Relaxed point defects in GaFe7Co4 (P4/mmm)

Each is one defect in a periodic cell, named by the atoms that it adds and removes. Nearby atoms may have rearranged, and its site needn't be the most stable one. Unless it was free, the lattice is the bulk crystal's, which may come from another functional.

One Fe vacancy (Co32Fe55Ga8, net moment 202.4 μB), relaxed in r2SCAN:
95
Lattice="-8.0128 -8.0128 0 0 8.0128 8.6171 -16.0256 16.0256 17.2342" pbc="T T T"
Fe -6.055 -6.01 0.038
Fe -2.004 -2.001 0.003
Ga -8.014 -7.912 0.064
Co -5.99 -4.014 1.488
Co -4.007 -2.002 1.473
Co -2.025 -0.01 1.467
Fe -8.023 -4.075 2.771
Fe -4.007 0.003 2.832
Fe -1.953 2.003 2.807
Fe -6.012 -2.009 2.853
Fe -8.014 -2.026 4.306
Fe -6.012 -0.001 4.313
Fe -3.995 2.003 4.31
Fe -1.996 3.996 4.307
Fe -10.015 -2.004 5.78
Fe -8.016 -0.009 5.792
Fe -6.006 2.003 5.773
Fe -4.011 4.005 5.802
Co -8.015 2.003 7.114
Co -10.007 0.005 7.164
Co -6.024 4 7.168
Co -4.009 6.009 7.157
Fe -14.019 2.003 8.632
Ga -12.021 4.006 8.62
Fe -10.017 6.007 8.62
Fe -6.012 6 8.627
Ga -8.014 8.003 8.627
Ga -4.008 8.013 8.62
Fe -9.972 2.003 8.651
Ga -8.014 3.906 8.681
Co -16.028 2.003 10.088
Co -12.012 2.003 10.085
Co -14.023 4.012 10.088
Co -10.037 4.016 10.084
Co -12.02 6.009 10.09
Co -8.015 5.98 10.083
Co -10.017 8.009 10.088
Co -6.01 8.008 10.088
Fe -16.027 4.018 11.443
Fe -12.02 4.004 11.449
Fe -12.011 8.005 11.446
Fe -8.014 8.002 11.443
Fe -14.025 6.016 11.47
Fe -10.016 6.004 11.47
Fe -10.025 10.016 11.466
Fe -6.007 10.016 11.465
Fe -16.027 6.032 12.923
Fe -12.022 6.008 12.934
Fe -14.034 8.033 12.918
Fe -10.016 8.011 12.93
Fe -12.06 10.016 12.91
Fe -8.014 10.016 12.923
Fe -10.016 12.021 12.93
Fe -6.012 12.02 12.93
Fe -18.028 6.01 14.397
Fe -14.028 6.011 14.397
Fe -16.027 8.012 14.425
Fe -12.019 8.015 14.414
Fe -14.023 10.016 14.42
Fe -10.025 10.016 14.387
Fe -12.019 12.017 14.414
Fe -8.016 12.028 14.409
Co -18.032 8.013 15.779
Co -14.022 8.008 15.78
Co -16.029 10.016 15.787
Co -12.006 10.016 15.779
Co -14.022 12.024 15.78
Co -10.007 12.014 15.782
Co -12.022 14.023 15.774
Co -8.014 14.002 15.789
Fe -18.039 10.016 17.247
Ga -20.035 12.02 17.24
Ga -16.026 12.029 17.245
Fe -14.025 14.032 17.244
Ga -12.022 16.025 17.24
Co -20.049 10.016 18.714
Co -18.03 12.023 18.705
Co -16.028 14.052 18.7
Co -14.003 16.033 18.722
Fe -16.035 16.095 20.006
Fe -20.023 12.027 20.063
Fe -18.029 14.028 20.087
Co -14.059 18.029 20.1
Fe -18.022 16.036 21.541
Fe -14.034 20.012 21.535
Fe -20.034 14.024 21.551
Fe -16.002 18.029 21.56
Fe -22.04 14.021 23.014
Fe -20.037 16.027 23.036
Fe -18.03 18.029 23.019
Fe -16.027 20.032 23.042
Co -22.05 16.032 24.402
Co -20.048 18.029 24.401
Co -18.032 20.032 24.396
Co -16.026 22.055 24.406

One Co vacancy (Co31Fe56Ga8, net moment 202.9 μB), relaxed in r2SCAN:
95
Lattice="-8.0128 -8.0128 0 0 8.0128 8.6171 -16.0256 16.0256 17.2342" pbc="T T T"
Fe -6.05 -6.01 0.024
Ga -8.013 -7.908 0.062
Co -5.989 -3.996 1.461
Co -4.006 -2.003 1.466
Co -2.023 -0.011 1.461
Fe -8.013 -4.078 2.773
Fe -6.011 -2.007 2.844
Fe -4.006 0.002 2.824
Fe -1.94 2.003 2.796
Fe -8.013 -2.025 4.299
Fe -6.01 -0.001 4.305
Fe -3.99 2.003 4.301
Fe -1.996 3.998 4.301
Fe -10.013 -2.003 5.774
Fe -8.013 -0.009 5.786
Fe -6.005 2.003 5.765
Fe -4.01 4.005 5.795
Co -8.013 2.003 7.106
Co -4.006 6.01 7.15
Co -10.003 0.004 7.159
Co -6.023 4.002 7.159
Ga -12.019 -0.001 8.615
Fe -14.016 2.003 8.621
Fe -9.975 2.003 8.641
Ga -4.007 4.007 8.615
Fe -6.01 6.007 8.615
Fe -2.002 6.012 8.615
Ga -8.013 8.003 8.621
Ga -8.013 3.901 8.679
Co -16.026 2.003 10.082
Co -12.009 2.003 10.081
Co -14.021 4.01 10.082
Co -10.036 4.017 10.079
Co -12.019 6.01 10.083
Co -8.013 5.982 10.075
Co -10.017 8.01 10.082
Co -6.009 8.01 10.082
Fe -16.026 4.017 11.435
Fe -12.018 4.004 11.441
Fe -12.02 8.015 11.441
Fe -8.013 8.002 11.435
Fe -14.023 6.014 11.461
Fe -10.015 6.005 11.461
Fe -10.022 10.016 11.458
Fe -6.004 10.016 11.458
Fe -18.028 4.008 12.922
Fe -14.023 4.008 12.922
Fe -16.026 6.032 12.916
Fe -12.019 6.01 12.926
Fe -14.03 8.022 12.918
Fe -10.015 8.011 12.922
Fe -12.035 10.016 12.918
Fe -8.013 10.016 12.916
Fe -18.026 6.009 14.391
Fe -14.025 6.009 14.391
Fe -16.026 8.01 14.423
Fe -12.015 8.014 14.413
Fe -14.02 10.016 14.397
Fe -10.021 10.016 14.382
Fe -12.015 12.018 14.413
Fe -8.013 12.028 14.404
Co -18.031 8.011 15.772
Co -14.02 8.011 15.772
Co -16.026 10.016 15.781
Co -12.005 10.016 15.774
Co -14.02 12.021 15.772
Co -10.003 12.015 15.776
Co -12.019 14.022 15.767
Co -8.013 14.001 15.782
Ga -20.033 8.012 17.232
Fe -18.035 10.016 17.238
Ga -16.026 12.029 17.238
Ga -12.019 12.02 17.232
Fe -14.023 14.025 17.232
Fe -10.015 14.02 17.232
Co -20.043 10.016 18.698
Co -18.03 12.022 18.699
Co -16.026 14.05 18.692
Co -14.002 16.015 18.696
Fe -16.026 16.098 20.007
Fe -14.086 18.029 20.03
Fe -20.033 12.017 20.058
Fe -18.028 14.027 20.078
Fe -20.032 14.022 21.543
Fe -18.021 16.034 21.535
Fe -14.03 20.023 21.535
Fe -16.026 18.029 21.574
Fe -22.038 14.023 23.008
Fe -20.036 16.027 23.03
Fe -18.032 18.029 23.014
Fe -16.026 20.035 23.04
Co -22.048 16.03 24.393
Co -20.046 18.029 24.391
Co -18.031 20.033 24.389
Co -16.026 22.057 24.399

One Ga vacancy (Co32Fe56Ga7, net moment 206.5 μB), relaxed in r2SCAN:
95
Lattice="-8.0128 -8.0128 0 0 8.0128 8.6171 -16.0256 16.0256 17.2342" pbc="T T T"
Fe -5.997 -5.994 0.004
Ga -4.011 -4.006 0.002
Co -8.018 -6.054 1.434
Co -6.016 -4.006 1.467
Co -4.002 -1.986 1.454
Co -1.949 0 1.456
Fe -8.018 -4.006 2.824
Fe -6.012 -1.998 2.845
Fe -4.009 0 2.825
Fe -2.003 2.004 2.848
Fe -10.021 -3.991 4.317
Fe -8.025 -1.996 4.318
Fe -6.024 0 4.316
Fe -4.012 2.003 4.311
Fe -10.02 -1.937 5.817
Fe -8.086 0 5.821
Fe -6.023 1.994 5.777
Fe -4.009 4.005 5.793
Co -8.015 1.957 7.205
Co -6.018 4.001 7.152
Co -4.025 5.989 7.154
Ga -11.926 0 8.551
Co -8.06 0 8.597
Fe -14.026 2.001 8.618
Fe -10.037 1.974 8.592
Ga -12.023 4.006 8.62
Ga -8.016 4.008 8.619
Fe -6.013 6.012 8.618
Fe -2.024 6.039 8.592
Co -16.027 2.005 10.079
Co -12.015 1.986 10.071
Co -14.029 4.007 10.084
Co -10.016 3.991 10.075
Co -12.026 6.011 10.08
Co -8.014 6.008 10.079
Co -10.018 8.013 10.071
Co -5.99 8.013 10.067
Fe -16.031 4.006 11.441
Fe -12.021 4.001 11.439
Fe -12.026 8.013 11.43
Fe -8.011 8.013 11.427
Fe -14.029 6.013 11.46
Fe -10.018 6.006 11.456
Fe -10.018 10.02 11.456
Fe -6.012 10.011 11.462
Fe -16.028 6.002 12.93
Fe -12.014 6.014 12.934
Fe -14.004 8.013 12.933
Fe -10.027 8.013 12.89
Fe -12.014 10.011 12.934
Fe -8.025 10.009 12.935
Fe -10.021 12.004 12.934
Fe -6.013 12.016 12.927
Fe -18.032 6.004 14.391
Fe -14.024 6.01 14.388
Fe -16.019 8.013 14.416
Fe -14.024 10.016 14.388
Fe -10.02 9.95 14.434
Fe -12.022 12.021 14.41
Fe -8.02 12.01 14.415
Fe -11.956 8.013 14.458
Co -18.031 8.013 15.77
Co -14.002 8.013 15.774
Co -16.027 10.019 15.769
Co -12.038 10.037 15.771
Co -14.031 12.025 15.769
Co -10.017 12.003 15.773
Co -12.027 14.026 15.771
Co -8.014 14.02 15.769
Ga -20.038 8.013 17.232
Ga -16.02 8.013 17.229
Fe -18.03 10.021 17.231
Ga -16.029 12.018 17.236
Fe -14.009 14.007 17.239
Fe -10.017 14.018 17.231
Co -20.039 10.015 18.697
Co -18.029 12.035 18.692
Co -16.031 14.066 18.668
Co -14.083 16.026 18.657
Fe -20.034 12.025 20.056
Fe -18.028 14.021 20.082
Fe -16.022 16.026 20.088
Fe -14.029 18.025 20.077
Fe -22.038 12.023 21.544
Fe -20.038 14.023 21.545
Fe -18.035 16.026 21.55
Fe -16.028 18.037 21.547
Fe -22.048 14.031 23.012
Fe -20.041 16.026 23.031
Fe -18.032 18.034 23.008
Fe -16.033 20.041 23.032
Co -22.095 16.026 24.424
Co -20.039 18.025 24.388
Co -18.03 20.048 24.39
Co -16.028 22.082 24.44
